Relaxed surfaces of Pt4PbSb3 (P63/mmc)

Miller indices refer to the conventional cell with roughly a = 8.4 Å, c = 5.5 Å. A slab's termination, or an adsorbate's site, needn't be the most stable one. Unless it was free, the lattice is the bulk crystal's, which may come from another functional.

A (10-10) slab (4 Pb, 16 Pt and 12 Sb atoms), relaxed in RPBE with the first 16 atoms held:
32
Lattice="5.5964 0 0 0 8.5856 0 0 0 28.0516" pbc="T T F"
Sb 1.399 2.146 10.927
Sb 1.399 6.44 10.927
Pt 0 0 12.167
Pt 2.798 0 12.167
Pt 0 4.293 12.167
Pt 2.798 4.293 12.167
Sb 4.197 2.146 13.406
Sb 4.197 6.44 13.406
Pb 1.399 0 14.645
Sb 1.399 4.293 14.646
Pt 0 2.146 15.885
Pt 2.798 2.146 15.885
Pt 0 6.439 15.885
Pt 2.798 6.439 15.885
Sb 4.197 0 17.123
Pb 4.197 4.293 17.124
Pb 1.399 4.293 7.124
Sb 1.399 0 7.394
Pt 0.007 2.161 8.548
Pt 2.791 2.161 8.548
Pt 0.007 6.424 8.548
Pt 2.791 6.424 8.548
Pb 4.197 0 9.649
Sb 4.197 4.293 9.591
Sb 1.399 2.172 18.441
Sb 1.399 6.413 18.441
Pt 0.006 0 19.471
Pt 2.792 0 19.471
Pt 0.015 4.293 19.608
Pt 2.783 4.293 19.608
Sb 4.197 2.138 20.664
Sb 4.197 6.447 20.664

A (10-10) slab (4 Pb, 16 Pt and 12 Sb atoms), relaxed in RPBE with the first 16 atoms held:
32
Lattice="5.5964 0 0 0 8.5856 0 0 0 28.0516" pbc="T T F"
Pb 1.399 4.293 5.874
Sb 1.399 0 6.144
Pt 0.007 2.161 7.298
Pt 2.791 2.161 7.298
Pt 0.007 6.424 7.298
Pt 2.791 6.424 7.298
Sb 4.197 4.293 8.341
Pb 4.197 0 8.399
Sb 1.399 2.146 9.677
Sb 1.399 6.44 9.677
Pt 0 0 10.917
Pt 2.798 0 10.917
Pt 0 4.293 10.917
Pt 2.798 4.293 10.917
Sb 4.197 2.146 12.156
Sb 4.197 6.44 12.156
Pb 1.399 0 13.37
Sb 1.399 4.293 13.362
Pt 0.011 2.152 14.609
Pt 2.787 2.152 14.609
Pt 0.011 6.434 14.609
Pt 2.787 6.434 14.609
Sb 4.197 0 15.745
Pb 4.197 4.293 15.857
Sb 1.399 2.173 17.159
Sb 1.399 6.413 17.159
Pt 2.801 0 18.131
Pt 5.594 0 18.131
Pt 0.017 4.293 18.335
Pt 2.781 4.293 18.335
Sb 4.197 2.128 19.361
Sb 4.197 6.457 19.361

A (10-10) slab (4 Pb, 16 Pt and 12 Sb atoms), relaxed in RPBE with the first 16 atoms held:
32
Lattice="5.5964 0 0 0 8.5856 0 0 0 28.0516" pbc="T T F"
Sb 4.197 2.138 6.137
Sb 4.197 6.447 6.137
Pt 0.015 4.293 7.194
Pt 2.783 4.293 7.194
Pt 0.006 0 7.33
Pt 2.792 0 7.33
Sb 1.399 2.172 8.361
Sb 1.399 6.413 8.361
Sb 4.197 0 9.678
Pb 4.197 4.293 9.678
Pt 0 2.146 10.917
Pt 2.798 2.146 10.917
Pt 0 6.439 10.917
Pt 2.798 6.439 10.917
Pb 1.399 0 12.156
Sb 1.399 4.293 12.156
Sb 4.197 2.128 13.366
Sb 4.197 6.457 13.366
Pt 2.804 0 14.625
Pt 5.59 0 14.625
Pt 2.812 4.293 14.59
Pt 5.583 4.293 14.59
Sb 1.399 2.162 15.8
Sb 1.399 6.424 15.8
Pb 4.197 0 17.142
Sb 4.197 4.293 17.173
Pt 0.013 2.168 18.191
Pt 2.785 2.168 18.191
Pt 0.013 6.418 18.191
Pt 2.785 6.418 18.191
Sb 1.399 0 19.352
Pb 1.399 4.293 19.63

A (10-10) slab with H added as an adsorbate (1 H, 8 Pb, 32 Pt and 24 Sb atoms), relaxed in RPBE with the first 32 atoms held:
65
Lattice="5.5964 8.5856 0 -5.5964 8.5856 0 0 0 28.0516" pbc="T T F"
Sb -1.399 6.447 6.137
Sb 4.197 6.447 6.137
Sb -1.399 10.724 6.137
Sb 4.197 10.724 6.137
Pt 0.015 4.293 7.194
Pt 2.783 4.293 7.194
Pt 0.015 12.878 7.194
Pt 2.783 12.878 7.194
Pt -5.59 8.586 7.33
Pt -2.804 8.586 7.33
Pt 0.006 8.586 7.33
Pt 2.792 8.586 7.33
Sb 1.399 2.172 8.361
Sb 1.399 6.413 8.361
Sb 1.399 10.758 8.361
Sb 1.399 14.999 8.361
Pb -1.399 4.293 9.678
Sb -1.399 8.586 9.678
Sb 4.197 8.586 9.678
Pb -1.399 12.878 9.678
Pt 0 2.146 10.917
Pt -2.798 6.439 10.917
Pt 0 6.439 10.917
Pt 2.798 6.439 10.917
Pt -2.798 10.732 10.917
Pt 0 10.732 10.917
Pt 2.798 10.732 10.917
Pt 0 15.025 10.917
Sb 1.399 4.293 12.156
Pb -4.197 8.586 12.156
Pb 1.399 8.586 12.156
Sb 1.399 12.878 12.156
Sb -1.399 6.454 13.366
Sb 4.197 6.458 13.383
Sb -1.399 10.728 13.363
Sb 4.197 10.699 13.37
Pt -2.782 4.276 14.588
Pt -0.017 4.276 14.588
Pt 2.809 4.313 14.617
Pt -2.788 8.6 14.61
Pt -0.01 8.6 14.61
Pt 2.796 8.567 14.647
Pt -0.011 12.898 14.617
Pt 0.002 17.153 14.647
Sb 1.406 2.162 15.802
Sb -4.17 6.421 15.814
Sb 1.372 6.421 15.814
Sb 1.392 10.748 15.802
Pb -1.399 8.557 17.119
Sb -1.399 4.302 17.165
Pb 4.197 8.592 17.165
Sb -1.399 12.876 17.187
Pt 0.016 2.203 18.177
Pt 2.763 6.415 18.182
Pt -2.806 10.715 18.2
Pt 0.008 10.715 18.2
Pt 2.782 10.788 18.177
Pt 0.035 15 18.182
Pt -2.817 6.425 18.367
Pt 0.019 6.425 18.367
H -1.399 6.551 19.42
Sb -4.235 8.625 19.402
Sb 1.437 8.625 19.402
Pb 1.467 4.254 19.669
Pb 1.331 12.84 19.669

A (10-10) slab with H added as an adsorbate (1 H, 8 Pb, 32 Pt and 24 Sb atoms), relaxed in RPBE with the first 32 atoms held:
65
Lattice="5.5964 8.5856 0 -5.5964 8.5856 0 0 0 28.0516" pbc="T T F"
Pb 1.399 4.293 5.874
Pb 1.399 12.878 5.874
Sb -4.197 8.586 6.144
Sb 1.399 8.586 6.144
Pt 0.007 2.161 7.298
Pt -2.806 6.424 7.298
Pt 0.007 6.424 7.298
Pt 2.791 6.424 7.298
Pt -2.806 10.747 7.298
Pt 0.007 10.747 7.298
Pt 2.791 10.747 7.298
Pt 0.007 15.01 7.298
Sb -1.399 4.293 8.341
Sb -1.399 12.878 8.341
Pb -1.399 8.586 8.399
Pb 4.197 8.586 8.399
Sb 1.399 2.146 9.677
Sb -4.197 6.44 9.677
Sb 1.399 6.44 9.677
Sb 1.399 10.732 9.677
Pt 0 0 10.917
Pt -2.798 4.293 10.917
Pt 0 4.293 10.917
Pt 2.798 4.293 10.917
Pt -2.798 8.586 10.917
Pt 0 8.586 10.917
Pt 2.798 8.586 10.917
Pt 0 12.878 10.917
Sb -1.399 2.146 12.156
Sb -1.399 6.44 12.156
Sb 4.197 6.44 12.156
Sb -1.399 10.732 12.156
Sb 1.399 4.293 13.361
Pb -4.197 8.563 13.374
Pb 1.399 8.609 13.374
Sb 1.399 12.878 13.388
Pt 0.011 2.141 14.594
Pt -2.805 6.418 14.64
Pt 0.01 6.445 14.593
Pt 2.788 6.445 14.593
Pt -2.809 10.726 14.594
Pt 0.007 10.754 14.64
Pt 2.792 10.754 14.64
Pt 0.007 15.003 14.64
Sb -1.399 8.586 15.748
Sb 4.197 8.586 15.748
Pb -1.358 4.293 15.882
Pb -1.44 12.879 15.882
Sb 1.399 2.182 17.132
Sb 1.399 6.405 17.131
Sb 1.399 10.747 17.177
Sb 1.399 15.01 17.177
Pt 0 0.045 18.131
Pt 0 8.541 18.131
Pt 2.798 8.541 18.131
Pt -2.798 8.631 18.131
Pt 0.009 12.879 18.325
Pt 2.789 12.879 18.325
Pt 0.002 4.293 18.472
Pt 2.796 4.293 18.472
Sb -1.451 6.486 19.396
Sb -1.347 10.686 19.396
Sb 4.145 10.686 19.396
Sb -1.347 15.072 19.396
H 1.399 4.298 19.549

A (10-10) slab with H added as an adsorbate (1 H, 8 Pb, 32 Pt and 24 Sb atoms), relaxed in RPBE with the first 32 atoms held:
65
Lattice="5.5964 8.5856 0 -5.5964 8.5856 0 0 0 28.0516" pbc="T T F"
Sb -1.399 6.447 6.137
Sb 4.197 6.447 6.137
Sb -1.399 10.724 6.137
Sb 4.197 10.724 6.137
Pt 0.015 4.293 7.194
Pt 2.783 4.293 7.194
Pt 0.015 12.878 7.194
Pt 2.783 12.878 7.194
Pt -5.59 8.586 7.33
Pt -2.804 8.586 7.33
Pt 0.006 8.586 7.33
Pt 2.792 8.586 7.33
Sb 1.399 2.172 8.361
Sb 1.399 6.413 8.361
Sb 1.399 10.758 8.361
Sb 1.399 14.999 8.361
Pb -1.399 4.293 9.678
Sb -1.399 8.586 9.678
Sb 4.197 8.586 9.678
Pb -1.399 12.878 9.678
Pt 0 2.146 10.917
Pt -2.798 6.439 10.917
Pt 0 6.439 10.917
Pt 2.798 6.439 10.917
Pt -2.798 10.732 10.917
Pt 0 10.732 10.917
Pt 2.798 10.732 10.917
Pt 0 15.025 10.917
Sb 1.399 4.293 12.156
Pb -4.197 8.586 12.156
Pb 1.399 8.586 12.156
Sb 1.399 12.878 12.156
Sb -1.404 6.462 13.374
Sb 4.203 6.462 13.374
Sb -1.404 10.709 13.374
Sb 4.203 10.709 13.374
Pt -2.783 4.289 14.595
Pt -0.015 4.297 14.595
Pt -0.005 8.586 14.614
Pt 2.803 8.586 14.614
Pt -2.783 12.883 14.595
Pt -0.015 12.874 14.595
Pt -5.595 8.586 14.657
Pt -2.8 8.586 14.657
Sb 1.399 2.18 15.804
Sb 1.399 6.424 15.811
Sb 1.399 10.747 15.811
Sb 1.399 14.991 15.804
Sb -1.399 4.293 17.177
Pb -1.378 8.586 17.154
Pb 4.177 8.586 17.154
Sb -1.399 12.878 17.177
Pt 0.003 2.224 18.204
Pt -2.801 6.361 18.204
Pt 0.016 6.421 18.213
Pt 2.782 6.421 18.213
Pt -2.801 10.81 18.204
Pt 0.016 10.75 18.213
Pt 2.782 10.75 18.213
Pt 0.003 14.947 18.204
Sb -4.197 8.586 19.22
Sb 1.399 8.586 19.389
Pb 1.399 4.311 19.669
Pb 1.399 12.86 19.669
H -4.197 8.586 20.964

A (10-10) slab with CO added as an adsorbate (1 C, 1 O, 8 Pb, 32 Pt and 24 Sb atoms), relaxed in RPBE with the first 32 atoms held:
66
Lattice="5.5964 8.5856 0 -5.5964 8.5856 0 0 0 28.0516" pbc="T T F"
Sb -1.399 6.447 6.137
Sb 4.197 6.447 6.137
Sb -1.399 10.724 6.137
Sb 4.197 10.724 6.137
Pt 0.015 4.293 7.194
Pt 2.783 4.293 7.194
Pt 0.015 12.878 7.194
Pt 2.783 12.878 7.194
Pt -5.59 8.586 7.33
Pt -2.804 8.586 7.33
Pt 0.006 8.586 7.33
Pt 2.792 8.586 7.33
Sb 1.399 2.172 8.361
Sb 1.399 6.413 8.361
Sb 1.399 10.758 8.361
Sb 1.399 14.999 8.361
Pb -1.399 4.293 9.678
Sb -1.399 8.586 9.678
Sb 4.197 8.586 9.678
Pb -1.399 12.878 9.678
Pt 0 2.146 10.917
Pt -2.798 6.439 10.917
Pt 0 6.439 10.917
Pt 2.798 6.439 10.917
Pt -2.798 10.732 10.917
Pt 0 10.732 10.917
Pt 2.798 10.732 10.917
Pt 0 15.025 10.917
Sb 1.399 4.293 12.156
Pb -4.197 8.586 12.156
Pb 1.399 8.586 12.156
Sb 1.399 12.878 12.156
Sb -1.399 6.477 13.374
Sb -1.399 10.713 13.389
Sb 4.197 10.725 13.366
Sb -1.399 15.021 13.362
Pt -2.783 4.319 14.586
Pt -0.015 4.319 14.586
Pt -2.804 8.622 14.649
Pt 0.006 8.622 14.65
Pt 2.814 8.569 14.606
Pt 5.581 8.568 14.605
Pt -2.788 12.843 14.622
Pt -0.01 12.843 14.622
Sb 1.369 2.164 15.813
Sb 1.42 6.43 15.792
Sb 1.429 10.749 15.813
Sb 1.378 15.016 15.792
Pb 4.198 8.7 17.12
Sb -1.399 4.274 17.156
Pb -1.399 8.588 17.168
Sb -1.399 12.877 17.193
Pt -2.815 6.359 18.151
Pt 0.017 6.359 18.151
Pt 2.801 6.516 18.185
Pt -2.868 10.756 18.192
Pt 0.069 10.756 18.192
Pt -0.003 15.102 18.185
Pt 0.008 2.181 18.605
Pt 2.79 10.767 18.603
Sb -4.101 8.501 19.433
Sb 1.303 8.501 19.433
Pb 1.572 4.401 19.71
Pb 1.226 12.986 19.71
C -1.4 2.152 20.066
O -1.401 2.162 21.252

A (10-10) slab with CO added as an adsorbate (1 C, 1 O, 8 Pb, 32 Pt and 24 Sb atoms), relaxed in RPBE with the first 32 atoms held:
66
Lattice="5.5964 8.5856 0 -5.5964 8.5856 0 0 0 28.0516" pbc="T T F"
Pb 1.399 4.293 5.874
Pb 1.399 12.878 5.874
Sb -4.197 8.586 6.144
Sb 1.399 8.586 6.144
Pt 0.007 2.161 7.298
Pt -2.806 6.424 7.298
Pt 0.007 6.424 7.298
Pt 2.791 6.424 7.298
Pt -2.806 10.747 7.298
Pt 0.007 10.747 7.298
Pt 2.791 10.747 7.298
Pt 0.007 15.01 7.298
Sb -1.399 4.293 8.341
Sb -1.399 12.878 8.341
Pb -1.399 8.586 8.399
Pb 4.197 8.586 8.399
Sb 1.399 2.146 9.677
Sb -4.197 6.44 9.677
Sb 1.399 6.44 9.677
Sb 1.399 10.732 9.677
Pt 0 0 10.917
Pt -2.798 4.293 10.917
Pt 0 4.293 10.917
Pt 2.798 4.293 10.917
Pt -2.798 8.586 10.917
Pt 0 8.586 10.917
Pt 2.798 8.586 10.917
Pt 0 12.878 10.917
Sb -1.399 2.146 12.156
Sb -1.399 6.44 12.156
Sb 4.197 6.44 12.156
Sb -1.399 10.732 12.156
Sb 1.399 4.293 13.357
Pb -4.197 8.552 13.377
Pb 1.399 8.619 13.378
Sb 1.399 12.878 13.399
Pt 0.008 2.142 14.583
Pt 0.008 6.443 14.583
Pt 2.789 6.443 14.583
Pt -2.807 10.728 14.583
Pt -2.804 6.402 14.652
Pt 0.005 10.769 14.651
Pt 2.793 10.769 14.652
Pt 0.005 14.988 14.651
Sb -1.399 8.586 15.744
Sb 4.197 8.586 15.744
Pb -1.336 4.293 15.913
Pb -1.462 12.878 15.912
Sb 1.399 2.207 17.1
Sb 1.399 6.378 17.1
Sb 1.399 10.741 17.187
Sb 1.399 15.015 17.186
Pt 0.002 0.1 18.12
Pt 0.002 8.485 18.121
Pt 2.796 8.484 18.121
Pt -2.801 8.687 18.121
Pt -2.791 4.293 18.342
Pt -0.007 12.878 18.341
Pt 0.007 4.293 18.641
Pt 2.791 4.293 18.64
Sb -1.524 6.538 19.414
Sb -1.274 10.634 19.413
Sb 4.072 10.633 19.414
Sb -1.273 15.123 19.413
C 1.401 4.296 20.137
O 1.402 4.299 21.317

A (10-10) slab with CO added as an adsorbate (1 C, 1 O, 8 Pb, 32 Pt and 24 Sb atoms), relaxed in RPBE with the first 32 atoms held:
66
Lattice="5.5964 8.5856 0 -5.5964 8.5856 0 0 0 28.0516" pbc="T T F"
Sb -1.399 6.447 6.137
Sb 4.197 6.447 6.137
Sb -1.399 10.724 6.137
Sb 4.197 10.724 6.137
Pt 0.015 4.293 7.194
Pt 2.783 4.293 7.194
Pt 0.015 12.878 7.194
Pt 2.783 12.878 7.194
Pt -5.59 8.586 7.33
Pt -2.804 8.586 7.33
Pt 0.006 8.586 7.33
Pt 2.792 8.586 7.33
Sb 1.399 2.172 8.361
Sb 1.399 6.413 8.361
Sb 1.399 10.758 8.361
Sb 1.399 14.999 8.361
Pb -1.399 4.293 9.678
Sb -1.399 8.586 9.678
Sb 4.197 8.586 9.678
Pb -1.399 12.878 9.678
Pt 0 2.146 10.917
Pt -2.798 6.439 10.917
Pt 0 6.439 10.917
Pt 2.798 6.439 10.917
Pt -2.798 10.732 10.917
Pt 0 10.732 10.917
Pt 2.798 10.732 10.917
Pt 0 15.025 10.917
Sb 1.399 4.293 12.156
Pb -4.197 8.586 12.156
Pb 1.399 8.586 12.156
Sb 1.399 12.878 12.156
Sb -1.385 6.467 13.363
Sb 4.204 6.456 13.368
Sb -1.438 10.717 13.379
Sb 4.199 10.719 13.364
Pt -2.786 4.312 14.554
Pt -0.01 4.294 14.596
Pt -0.012 8.596 14.613
Pt 2.812 8.597 14.64
Pt 5.593 8.582 14.609
Pt -0.023 12.881 14.575
Pt -2.808 8.606 14.656
Pt -2.796 12.848 14.674
Sb -4.187 6.422 15.783
Sb 1.434 6.443 15.79
Sb 1.389 10.757 15.761
Sb 1.312 2.172 15.934
Sb -1.309 4.268 17.13
Pb -1.388 8.568 17.145
Pb 4.317 8.726 17.15
Sb -1.404 12.898 17.184
Pt -2.748 6.323 18.149
Pt 2.86 6.56 18.142
Pt 2.738 10.818 18.118
Pt 0.077 6.386 18.172
Pt -2.824 10.732 18.235
Pt -0.003 10.76 18.183
Pt 0.059 15.069 18.17
Pt -0.011 2.271 18.676
Sb 1.384 8.597 19.333
Sb -3.989 8.447 19.412
Pb 1.331 12.906 19.629
Pb 1.746 4.463 19.729
C -0.675 2.288 20.45
O -1.071 2.266 21.543

A (10-10) slab (8 Pb, 32 Pt and 24 Sb atoms), relaxed in RPBE with the first 32 atoms held:
64
Lattice="5.5964 8.5856 0 -5.5964 8.5856 0 0 0 28.0516" pbc="T T F"
Sb -1.399 6.447 6.137
Sb 4.197 6.447 6.137
Sb -1.399 10.724 6.137
Sb 4.197 10.724 6.137
Pt 0.015 4.293 7.194
Pt 2.783 4.293 7.194
Pt 0.015 12.878 7.194
Pt 2.783 12.878 7.194
Pt -5.59 8.586 7.33
Pt -2.804 8.586 7.33
Pt 0.006 8.586 7.33
Pt 2.792 8.586 7.33
Sb 1.399 2.172 8.361
Sb 1.399 6.413 8.361
Sb 1.399 10.758 8.361
Sb 1.399 14.999 8.361
Pb -1.399 4.293 9.678
Sb -1.399 8.586 9.678
Sb 4.197 8.586 9.678
Pb -1.399 12.878 9.678
Pt 0 2.146 10.917
Pt -2.798 6.439 10.917
Pt 0 6.439 10.917
Pt 2.798 6.439 10.917
Pt -2.798 10.732 10.917
Pt 0 10.732 10.917
Pt 2.798 10.732 10.917
Pt 0 15.025 10.917
Sb 1.399 4.293 12.156
Pb -4.197 8.586 12.156
Pb 1.399 8.586 12.156
Sb 1.399 12.878 12.156
Sb -1.399 6.457 13.366
Sb 4.197 6.454 13.366
Sb -1.399 10.709 13.366
Sb 4.197 10.709 13.367
Pt -2.783 4.291 14.592
Pt -0.015 4.291 14.591
Pt -2.793 8.582 14.627
Pt -0.005 8.582 14.627
Pt 2.804 8.578 14.625
Pt 5.59 8.578 14.625
Pt -2.784 12.876 14.594
Pt -0.015 12.876 14.594
Sb 1.396 2.158 15.8
Sb 1.398 6.419 15.801
Sb 1.402 10.743 15.8
Sb 1.4 15.005 15.801
Sb -1.399 4.286 17.184
Pb -1.399 8.58 17.154
Pb 4.198 8.571 17.153
Sb -1.399 12.877 17.185
Pt 0.013 2.162 18.189
Pt -2.814 6.408 18.19
Pt 0.016 6.408 18.19
Pt 2.78 6.406 18.194
Pt 2.784 10.748 18.188
Pt -2.814 10.754 18.187
Pt 0.015 10.754 18.187
Pt 0.019 14.991 18.194
Sb -4.196 8.583 19.361
Sb 1.398 8.583 19.361
Pb 1.39 4.281 19.644
Pb 1.408 12.867 19.644
